Computed properties of AgCuInTe3 (Cm)

This crystal was built from AgZnInTe3 (Cm; itself a constructed crystal) by replacing Zn by Cu.

How was it computed?
We optimised the atoms and lattice with plane-wave r2SCAN in VASP, keeping the symmetry. We then ran the hybrid HSE06 (VASP) on the result. For comparison we relaxed it with PBEsol (VASP) and the machine-learned potential MACE-MPA-0.

Computing times, on virtual CPUs of a shared AMD EPYC server
Method | k-points | One run
r2SCAN (VASP) | 8×6×8 | not given
r2SCAN (GPAW) | 8×6×8 | 10 min on 8 CPUs
PBEsol (VASP) | 8×6×8 | not given
HSE06 (VASP) | 8×6×8 | not given
MACE-MPA-0 | n/a | under 1 s on 1 CPU
One run is the wall time to compute the 6-atom cell from scratch, at fixed geometry with those k-points, plus any analysis of its bands, orbitals and charges, which differs between methods. HSE06 (VASP) takes its exact exchange from every second k-point along each axis.

HSE06 tends to make a metal's bands too wide and its moments too large, so a GGA is often nearer to measurement. The density of states is a broadened average over interpolated bands, and can be 20% or more from the value at the Fermi level itself.

Where are the atoms?
data_AgCuInTe3
_symmetry_space_group_name_H-M 'Cm'
_symmetry_Int_Tables_number 8
_cell_length_a 14.721
_cell_length_b 4.351
_cell_length_c 6.32
_cell_angle_alpha 90
_cell_angle_beta 115.24
_cell_angle_gamma 90
loop_
_atom_site_label
_atom_site_fract_x
_atom_site_fract_y
_atom_site_fract_z
Cu1 0.3396 0 0.3391
Ag1 0.001 0 0.0083
In1 0.6734 0 0.6935
Te1 0.1797 0 0.4137
Te2 0.4909 0 0.7335
Te3 0.8414 0 0.1281

What is known of its stability?
At 0 K, MACE-MPA-0 finds no imaginary vibration in a supercell of 24 atoms.

What does the calculation predict?
Property | Method and value
Formation energy (eV/atom) | r2SCAN gives −0.257, PBEsol gives −0.136, MACE-MPA-0 gives −0.220
Volume per atom (Å³) | r2SCAN gives 30.52, PBEsol gives 29.62, MACE-MPA-0 gives 31.80
Bulk modulus (GPa) | MACE-MPA-0 gives 39
Density of states at E_F (states/eV per atom) | r2SCAN gives 0.47, HSE06 gives 0.38, PBEsol gives 0.46

It has no band gap in r2SCAN, and the states at the Fermi level are mainly Te p and Cu d. It has none in HSE06 either. Local-orbital LDA in the program SIESTA disagrees on the formation energy, giving −0.003 eV/atom.